Relaxed structures: C2/m Pt3Si(110) on Ccce AuSn4(010)

5 cells of Pt3Si(110) on 3 of AuSn4(010), with [1-1-2] along [101]; the film is strained by +0.3% and −1.9% in the plane and +1.1% along its normal. The learned potential PET-MAD placed the film on the substrate, for up to three pairs of terminations. DFT then relaxed up to 6 Å on each side of the interface, with the rest of the substrate held and the rest of the film rigid, and the same atoms of each slab alone.

The interface (12 Au, 90 Pt, 30 Si and 48 Sn atoms), relaxed in r2SCAN+rVV10:
180
Lattice="6.5157 6.5326 0 -13.0314 6.5326 0 0 0 38.4" pbc="T T F"
Au -6.519 6.525 7.495
Au -0.003 6.525 7.495
Au -6.519 13.058 7.495
Sn -1.86 1.823 7.88
Sn 1.808 1.851 7.936
Sn -8.334 4.671 7.94
Sn -4.662 4.696 7.876
Sn -1.818 4.671 7.94
Sn 1.854 4.696 7.876
Sn -8.376 8.356 7.88
Sn -4.708 8.383 7.936
Sn -1.86 8.356 7.88
Sn 1.807 8.383 7.936
Sn -8.334 11.204 7.94
Sn -4.662 11.229 7.876
Sn 1.076 1.084 10.741
Sn -7.588 5.458 10.742
Sn -1.073 5.458 10.742
Sn 5.443 5.458 10.742
Sn -5.44 7.616 10.741
Sn 1.076 7.616 10.741
Sn -2.182 2.194 10.772
Sn -4.335 4.349 10.773
Sn 2.18 4.349 10.773
Sn -8.697 8.726 10.772
Sn -2.182 8.726 10.772
Sn -4.335 10.882 10.773
Au -6.516 3.266 12.295
Au 0 3.266 12.295
Au -9.774 6.533 12.295
Au -3.258 6.533 12.295
Au 3.258 6.533 12.295
Au -6.516 9.799 12.295
Sn -1.133 1.124 13.826
Sn -4.303 2.234 13.785
Sn 2.202 2.247 13.85
Sn -2.096 4.424 13.8
Sn 4.353 4.381 13.845
Sn -5.407 11.948 13.76
Sn -8.606 4.421 13.893
Sn -5.435 5.42 13.925
Sn -7.638 7.6 13.948
Sn -4.269 8.726 13.853
Sn 1.089 5.43 13.968
Sn -1.097 7.657 13.994
Au 1.574 8.288 16.397
Sn -3.572 4.142 16.529
Au -4.618 8.536 16.53
Au 1.931 2.081 16.604
Sn -12.518 6.316 16.564
Sn -0.598 3.141 16.706
Sn -2.441 6.92 16.791
Sn 3.293 4.412 16.872
Sn 4.076 7.303 16.87
Sn -8.669 7.474 16.884
Sn -3.39 11.055 16.865
Sn -5.862 6.075 17.084
Sn -0.706 9.589 17.101
Sn -6.807 10.062 17.112
Sn 0.469 5.939 17.158
Pt -3.505 2.924 18.941
Pt 1.659 4.307 19.033
Pt -2.191 8.256 19.102
Pt -6.115 12.107 19.126
Pt -7.423 6.821 19.186
Pt -5.895 4.335 19.28
Pt -9.859 5.598 19.344
Pt 0.625 8.118 19.273
Pt -4.616 9.643 19.264
Pt -0.775 3.008 19.396
Pt -4.63 6.908 19.379
Pt -9.913 8.325 19.384
Pt -8.508 10.751 19.354
Pt -0.826 5.724 19.497
Pt 4.522 7.003 19.468
Si 0.853 1.299 19.594
Si -3.079 5.118 19.631
Si 2.281 6.454 19.738
Si -6.821 9.018 19.785
Si -1.664 10.491 19.762
Si -5.71 5.954 21.376
Si -0.487 7.306 21.377
Si -9.644 9.887 21.396
Si -4.414 11.18 21.355
Si -1.82 2.037 21.461
Pt 1.142 2.792 21.519
Pt -2.758 6.713 21.528
Pt -0.162 0.296 21.602
Pt -4.085 4.202 21.582
Pt -7.981 5.443 21.625
Pt 1.118 5.505 21.62
Pt 2.436 8.036 21.555
Pt -8.04 8.144 21.634
Pt -2.796 9.431 21.602
Pt -6.678 10.651 21.558
Pt 3.887 5.611 21.928
Pt -10.459 6.92 21.935
Pt -5.249 8.242 21.926
Pt -0.015 9.559 21.895
Pt -1.331 4.304 21.959
Pt -4.669 6.033 23.625
Pt 0.529 7.341 23.637
Pt -3.385 11.244 23.645
Pt -0.752 2.098 23.656
Pt -8.588 9.951 23.657
Pt 2.005 2.197 24.08
Si -5.454 3.067 24.14
Pt -3.194 3.613 24.115
Si -0.241 4.373 24.14
Pt -7.117 4.81 24.08
Pt 2.018 4.919 24.115
Si 4.972 5.68 24.14
Pt -1.905 6.117 24.08
Pt -12.316 6.226 24.115
Si -9.363 6.986 24.14
Pt 3.308 7.423 24.08
Pt -7.104 7.532 24.115
Si -4.15 8.293 24.14
Pt -1.891 8.839 24.115
Pt -5.814 10.036 24.08
Pt -1.161 0.642 26.126
Si 1.099 1.187 26.102
Pt -5.071 4.562 26.126
Si -2.81 5.106 26.102
Pt 0.142 5.868 26.126
Si 2.402 6.413 26.102
Pt -8.98 8.481 26.126
Si -6.72 9.026 26.102
Pt -3.767 9.788 26.126
Si -1.507 10.332 26.102
Pt -1.146 3.364 26.161
Pt 4.067 4.671 26.161
Pt -10.268 5.977 26.161
Pt -5.055 7.284 26.161
Pt 0.157 8.59 26.161
Pt -3.596 2.167 26.587
Pt 1.617 3.473 26.587
Pt -7.505 6.086 26.587
Pt -2.293 7.393 26.587
Pt -6.202 11.312 26.587
Pt -6.904 3.869 28.233
Pt -1.692 5.175 28.233
Pt 3.521 6.482 28.233
Pt -10.814 7.788 28.233
Pt -5.601 9.095 28.233
Pt -4.137 3.952 28.631
Pt 1.075 5.258 28.631
Pt 6.288 6.565 28.631
Pt -8.047 7.871 28.631
Pt -2.834 9.178 28.631
Pt -0.246 2.806 28.695
Pt -9.368 5.419 28.695
Pt -4.155 6.726 28.695
Pt 1.058 8.032 28.695
Pt -8.064 10.645 28.695
Si -2.493 2.215 28.826
Si 2.72 3.522 28.826
Si -6.402 6.135 28.826
Si -1.19 7.441 28.826
Si -5.099 11.361 28.826
Pt -2.217 3.747 30.743
Pt 2.996 5.053 30.743
Pt -11.338 6.36 30.743
Pt -6.126 7.666 30.743
Pt -0.913 8.973 30.743
Pt 1.744 2.573 30.792
Si -5.137 2.953 30.796
Si 0.076 4.259 30.796
Pt -7.378 5.186 30.792
Si 5.288 5.566 30.796
Pt -2.165 6.493 30.792
Si -9.046 6.872 30.796
Pt 3.048 7.799 30.792
Si -3.834 8.179 30.796
Pt -6.074 10.412 30.792
Pt -0.734 1.294 30.982
Pt -4.643 5.214 30.982
Pt 0.57 6.521 30.982
Pt -8.553 9.133 30.982
Pt -3.34 10.44 30.982

The strained slab of C2/m Pt3Si(110) alone (90 Pt and 30 Si atoms), relaxed in r2SCAN+rVV10:
120
Lattice="6.5157 6.5326 0 -13.0314 6.5326 0 0 0 25.6" pbc="T T F"
Pt -3.51 2.941 6.921
Pt 1.703 4.249 6.921
Pt -7.419 6.862 6.92
Pt -2.207 8.168 6.92
Pt -6.116 12.087 6.921
Si 0.863 1.292 7.104
Pt -0.792 2.977 7.105
Si -3.046 5.211 7.105
Pt -9.914 5.59 7.105
Si 2.167 6.519 7.104
Pt -4.702 6.897 7.106
Pt 0.511 8.203 7.105
Si -6.955 9.131 7.103
Si -1.743 10.437 7.103
Pt -8.611 10.816 7.105
Pt -5.965 4.414 7.169
Pt -0.753 5.72 7.169
Pt 4.461 7.027 7.167
Pt -9.875 8.333 7.168
Pt -4.661 9.64 7.168
Si -1.775 2.019 9.071
Si -5.684 5.939 9.073
Si -0.472 7.245 9.073
Si -9.593 9.858 9.072
Si -4.381 11.164 9.072
Pt 1.175 2.743 9.211
Pt -7.948 5.356 9.211
Pt -2.735 6.662 9.212
Pt 2.478 7.969 9.212
Pt -6.645 10.582 9.212
Pt -0.128 0.27 9.28
Pt -4.037 4.189 9.28
Pt 1.175 5.495 9.28
Pt -7.947 8.108 9.28
Pt -2.734 9.415 9.28
Pt -1.283 4.295 9.667
Pt 3.93 5.603 9.667
Pt -10.405 6.909 9.667
Pt -5.192 8.216 9.668
Pt 0.021 9.522 9.667
Pt -0.706 2.068 11.32
Pt -4.616 5.987 11.32
Pt 0.597 7.294 11.32
Pt -8.525 9.907 11.32
Pt -3.313 11.214 11.32
Pt 2.063 2.178 11.757
Si -5.396 3.047 11.817
Pt -3.136 3.594 11.792
Si -0.183 4.354 11.817
Pt -7.059 4.791 11.757
Pt 2.076 4.9 11.792
Si 5.029 5.66 11.817
Pt -1.847 6.097 11.757
Pt -12.258 6.207 11.792
Si -9.305 6.967 11.817
Pt 3.366 7.404 11.757
Pt -7.046 7.513 11.792
Si -4.092 8.274 11.817
Pt -1.833 8.82 11.792
Pt -5.756 10.017 11.757
Pt -1.103 0.623 13.803
Si 1.157 1.167 13.779
Pt -1.088 3.345 13.838
Pt -5.013 4.542 13.803
Pt 4.125 4.652 13.838
Si -2.752 5.087 13.779
Pt 0.2 5.849 13.803
Pt -10.21 5.958 13.838
Si 2.46 6.393 13.779
Pt -4.997 7.265 13.838
Pt -8.922 8.462 13.803
Pt 0.215 8.571 13.838
Si -6.662 9.006 13.779
Pt -3.71 9.768 13.803
Si -1.449 10.313 13.779
Pt -3.538 2.147 14.264
Pt 1.674 3.454 14.264
Pt -7.447 6.067 14.264
Pt -2.235 7.373 14.264
Pt -6.144 11.293 14.264
Pt -6.846 3.85 15.91
Pt -1.634 5.156 15.91
Pt 3.579 6.463 15.91
Pt -10.756 7.769 15.91
Pt -5.543 9.076 15.91
Pt -4.08 3.933 16.308
Pt 1.133 5.239 16.308
Pt 6.346 6.546 16.308
Pt -7.989 7.852 16.308
Pt -2.776 9.159 16.308
Pt -0.188 2.787 16.371
Pt -9.31 5.4 16.371
Pt -4.097 6.706 16.371
Pt 1.115 8.013 16.371
Pt -8.007 10.626 16.371
Si -2.435 2.196 16.503
Si 2.778 3.503 16.503
Si -6.344 6.115 16.503
Si -1.132 7.422 16.503
Si -5.041 11.342 16.503
Pt -2.159 3.728 18.42
Pt 3.054 5.034 18.42
Pt -11.281 6.341 18.42
Pt -6.068 7.647 18.42
Pt -0.856 8.954 18.42
Pt 1.802 2.554 18.469
Si -5.079 2.933 18.472
Si 0.134 4.24 18.472
Pt -7.32 5.167 18.469
Si 5.346 5.546 18.472
Pt -2.107 6.473 18.469
Si -8.989 6.853 18.472
Pt 3.105 7.78 18.469
Si -3.776 8.159 18.472
Pt -6.017 10.393 18.469
Pt -0.676 1.275 18.658
Pt -4.585 5.195 18.658
Pt 0.627 6.501 18.658
Pt -8.495 9.114 18.658
Pt -3.282 10.421 18.658

The interface (12 Au, 90 Pt, 30 Si and 48 Sn atoms), relaxed in r2SCAN+rVV10:
180
Lattice="6.5157 6.5326 0 -13.0314 6.5326 0 0 0 38.4" pbc="T T F"
Au -6.519 6.525 7.524
Au -0.003 6.525 7.524
Au -6.519 13.058 7.524
Sn -1.86 1.823 7.91
Sn -4.662 4.696 7.905
Sn 1.854 4.696 7.905
Sn -8.376 8.356 7.91
Sn -1.86 8.356 7.91
Sn -4.662 11.229 7.905
Sn 1.808 1.851 7.965
Sn -8.334 4.671 7.969
Sn -1.818 4.671 7.969
Sn -4.708 8.383 7.965
Sn 1.807 8.383 7.965
Sn -8.334 11.204 7.969
Sn 1.076 1.084 10.77
Sn -2.182 2.194 10.801
Sn -4.335 4.349 10.802
Sn 2.18 4.349 10.802
Sn -7.588 5.458 10.771
Sn -1.073 5.458 10.771
Sn 5.443 5.458 10.771
Sn -5.44 7.616 10.77
Sn 1.076 7.616 10.77
Sn -8.697 8.726 10.801
Sn -2.182 8.726 10.801
Sn -4.335 10.882 10.802
Au -6.516 3.266 12.324
Au 0 3.266 12.324
Au -9.774 6.533 12.324
Au -3.258 6.533 12.324
Au 3.258 6.533 12.324
Au -6.516 9.799 12.324
Sn -4.25 2.234 13.763
Sn -4.308 8.782 13.818
Sn -8.649 4.379 13.913
Sn -2.095 4.394 13.857
Sn -5.423 5.476 13.855
Sn -1.076 7.585 13.93
Sn -7.618 7.669 13.918
Sn -10.859 8.694 13.924
Sn -5.498 11.992 13.896
Sn -1.126 1.161 13.986
Sn 4.383 4.442 13.983
Sn 1.171 5.386 13.993
Au -4.982 8.358 16.41
Sn -0.507 9.663 16.353
Sn -8.95 6.653 16.508
Au 1.912 8.447 16.453
Sn -3.401 4.392 16.603
Au -11.376 8.001 16.573
Sn 2.874 3.902 16.877
Sn -2.466 7.257 16.875
Sn -6.254 12.149 16.863
Sn -5.995 5.929 17.066
Sn 0.558 6.136 17.079
Sn 4.103 7.038 17.102
Sn -7.436 9.413 17.131
Sn -0.551 3.118 17.153
Sn -3.39 10.505 17.152
Pt -1.407 9.269 18.884
Pt 2.57 5.451 19.03
Pt -7.906 5.617 19.048
Pt -2.608 4.075 19.101
Pt -11.752 6.757 19.124
Pt -6.369 7.953 19.082
Pt 2.523 8.244 19.242
Pt -1.222 1.644 19.433
Pt 1.219 3.012 19.35
Pt -6.541 10.794 19.385
Si -5.746 3.262 19.542
Pt -2.643 6.829 19.494
Si -9.546 7.252 19.515
Pt -9.021 9.557 19.538
Pt -5.08 5.504 19.555
Pt 0.109 7.002 19.601
Si -4.246 8.585 19.588
Si -0.474 4.725 19.675
Si 4.786 5.859 19.671
Pt -3.791 10.925 19.716
Pt -8.043 7.519 21.345
Pt -4.153 3.579 21.41
Pt 1.088 4.932 21.445
Pt -2.83 8.828 21.467
Pt -6.729 12.791 21.469
Si 0.253 2.015 21.609
Pt -1.435 3.669 21.717
Pt 3.79 5.012 21.733
Si -3.69 5.877 21.721
Pt -10.536 6.34 21.738
Si 1.519 7.227 21.749
Pt -5.338 7.596 21.732
Pt -0.136 8.94 21.685
Si -7.611 9.8 21.715
Si -8.924 4.583 21.819
Pt -6.678 5.139 21.8
Pt 3.798 7.738 21.815
Pt 2.527 2.533 21.877
Pt -1.391 6.422 21.943
Pt -5.335 10.351 21.927
Pt 0.538 3.384 23.775
Pt -4.591 4.84 23.836
Pt -8.546 6.032 23.813
Si -6.283 6.557 23.835
Pt -3.371 7.317 23.803
Pt 1.867 8.634 23.796
Pt -8.486 8.768 23.831
Pt -7.278 11.254 23.807
Pt -0.69 0.934 23.861
Si -2.392 2.632 23.859
Si 2.789 3.937 23.902
Pt 0.636 6.156 23.866
Si -1.116 7.872 23.905
Pt -3.287 10.079 23.876
Si -5.02 11.805 23.878
Pt -7.046 3.626 24.261
Pt -1.833 4.933 24.261
Pt 3.379 6.24 24.261
Pt -10.955 7.546 24.261
Pt -5.743 8.852 24.261
Pt -1.249 2.696 25.946
Pt 3.963 4.003 25.946
Pt -10.371 5.309 25.946
Pt -5.159 6.616 25.946
Pt 0.054 7.922 25.946
Pt 0.212 0.306 26.407
Pt 1.501 2.81 26.371
Si -5.957 3.68 26.431
Pt -3.698 4.226 26.407
Si -0.744 4.986 26.431
Pt -7.621 5.423 26.371
Pt 1.515 5.532 26.407
Si 4.468 6.293 26.431
Pt -2.408 6.73 26.371
Si -9.866 7.599 26.431
Pt 2.804 8.036 26.371
Pt -7.607 8.145 26.407
Si -4.654 8.906 26.431
Pt -2.394 9.452 26.407
Pt -6.318 10.649 26.371
Pt -1.697 1.297 28.332
Pt -5.606 5.216 28.332
Pt -0.393 6.523 28.332
Pt -9.515 9.136 28.332
Pt -4.303 10.442 28.332
Pt -1.639 4.023 28.42
Pt 3.573 5.329 28.42
Pt -10.761 6.636 28.42
Pt -5.549 7.942 28.42
Pt -0.336 9.249 28.42
Si 0.571 1.736 28.659
Si -8.551 4.349 28.659
Si -3.339 5.655 28.659
Si 1.874 6.962 28.659
Si -7.248 9.575 28.659
Pt -4.092 2.719 28.798
Pt 1.121 4.025 28.798
Pt -8.001 6.638 28.798
Pt -2.788 7.945 28.798
Pt -6.698 11.864 28.798
Pt -7.189 4.543 30.674
Pt -1.976 5.85 30.674
Pt 3.236 7.157 30.674
Pt -11.098 8.463 30.674
Pt -5.886 9.77 30.674
Pt -0.515 0.722 30.773
Pt -4.424 4.642 30.773
Pt 0.788 5.948 30.773
Pt -8.334 8.562 30.773
Pt -3.121 9.868 30.773
Si -2.813 2.923 30.934
Pt -0.583 3.45 30.933
Si 2.4 4.229 30.934
Pt 4.629 4.757 30.933
Pt -9.705 6.064 30.933
Si -6.722 6.843 30.934
Pt -4.493 7.37 30.933
Si -1.51 8.149 30.934
Pt 0.72 8.677 30.933
Si -5.419 12.069 30.934

The strained slab of C2/m Pt3Si(110) alone (90 Pt and 30 Si atoms), relaxed in r2SCAN+rVV10:
120
Lattice="6.5157 6.5326 0 -13.0314 6.5326 0 0 0 25.6" pbc="T T F"
Si -5.514 3.404 6.972
Pt -2.532 4.196 6.966
Si -0.301 4.71 6.972
Pt 2.68 5.502 6.966
Si 4.911 6.016 6.973
Pt -11.654 6.808 6.966
Si -9.423 7.323 6.972
Pt -6.442 8.115 6.966
Si -4.211 8.63 6.972
Pt -1.229 9.422 6.966
Pt 1.296 2.99 7.132
Pt -7.826 5.603 7.132
Pt -2.613 6.91 7.131
Pt 2.599 8.216 7.131
Pt -6.523 10.829 7.132
Pt -1.149 1.778 7.228
Pt -5.059 5.697 7.227
Pt 0.154 7.004 7.226
Pt -8.968 9.617 7.227
Pt -3.755 10.923 7.228
Pt -4.224 3.619 9.102
Pt 0.989 4.925 9.103
Pt 6.201 6.232 9.102
Pt -8.133 7.538 9.102
Pt -2.921 8.844 9.102
Si 0.227 1.992 9.249
Si -8.896 4.604 9.249
Si -3.682 5.912 9.246
Si 1.53 7.218 9.246
Si -7.592 9.831 9.248
Pt -1.478 3.639 9.491
Pt 3.735 4.946 9.491
Pt -10.6 6.252 9.491
Pt -5.387 7.558 9.491
Pt -0.174 8.865 9.491
Pt -6.612 5.066 9.579
Pt -1.399 6.372 9.579
Pt 3.813 7.679 9.58
Pt -10.521 8.986 9.58
Pt -5.309 10.292 9.58
Pt -0.658 0.926 11.549
Si -2.38 2.643 11.528
Pt 0.569 3.395 11.457
Si 2.834 3.95 11.528
Pt -4.567 4.845 11.549
Pt -8.553 6.008 11.457
Pt 0.645 6.152 11.549
Si -6.288 6.562 11.527
Pt -3.341 7.314 11.456
Si -1.076 7.869 11.527
Pt 1.871 8.62 11.456
Pt -8.477 8.765 11.548
Pt -3.264 10.071 11.548
Pt -7.25 11.234 11.457
Si -4.985 11.789 11.527
Pt -7.035 3.645 11.947
Pt -1.822 4.951 11.947
Pt 3.39 6.258 11.947
Pt -10.944 7.564 11.947
Pt -5.732 8.871 11.947
Pt -1.238 2.715 13.632
Pt 3.974 4.021 13.632
Pt -10.36 5.328 13.632
Pt -5.148 6.634 13.632
Pt 0.065 7.941 13.632
Pt 0.223 0.325 14.092
Pt 1.512 2.828 14.057
Si -5.946 3.698 14.117
Pt -3.687 4.244 14.092
Si -0.733 5.005 14.117
Pt -7.61 5.441 14.057
Pt 1.526 5.551 14.092
Si 4.479 6.311 14.117
Pt -2.397 6.748 14.057
Si -9.855 7.617 14.117
Pt 2.816 8.054 14.057
Pt -7.596 8.164 14.092
Si -4.643 8.924 14.117
Pt -2.383 9.47 14.092
Pt -6.306 10.667 14.057
Pt -1.685 1.315 16.018
Pt -5.595 5.234 16.018
Pt -0.382 6.541 16.018
Pt -9.504 9.154 16.018
Pt -4.292 10.46 16.018
Pt -1.628 4.041 16.106
Pt 3.585 5.347 16.106
Pt -10.75 6.654 16.106
Pt -5.537 7.96 16.106
Pt -0.325 9.267 16.106
Si 0.582 1.754 16.345
Si -8.54 4.367 16.345
Si -3.327 5.673 16.345
Si 1.885 6.98 16.345
Si -7.237 9.593 16.345
Pt -4.08 2.737 16.484
Pt 1.132 4.044 16.484
Pt -7.99 6.657 16.484
Pt -2.777 7.963 16.484
Pt -6.686 11.883 16.484
Pt 1.944 1.949 18.36
Pt -7.178 4.562 18.36
Pt -1.965 5.868 18.36
Pt 3.248 7.175 18.36
Pt -5.874 9.788 18.36
Pt -0.504 0.741 18.459
Pt -4.413 4.66 18.459
Pt 0.8 5.967 18.459
Pt -8.322 8.58 18.459
Pt -3.11 9.886 18.459
Si -2.802 2.941 18.62
Pt -0.572 3.469 18.619
Si 2.411 4.248 18.62
Pt 4.64 4.775 18.619
Pt -9.694 6.082 18.619
Si -6.711 6.861 18.62
Pt -4.482 7.388 18.619
Si -1.499 8.167 18.62
Pt 0.731 8.695 18.619
Si -5.408 12.087 18.62
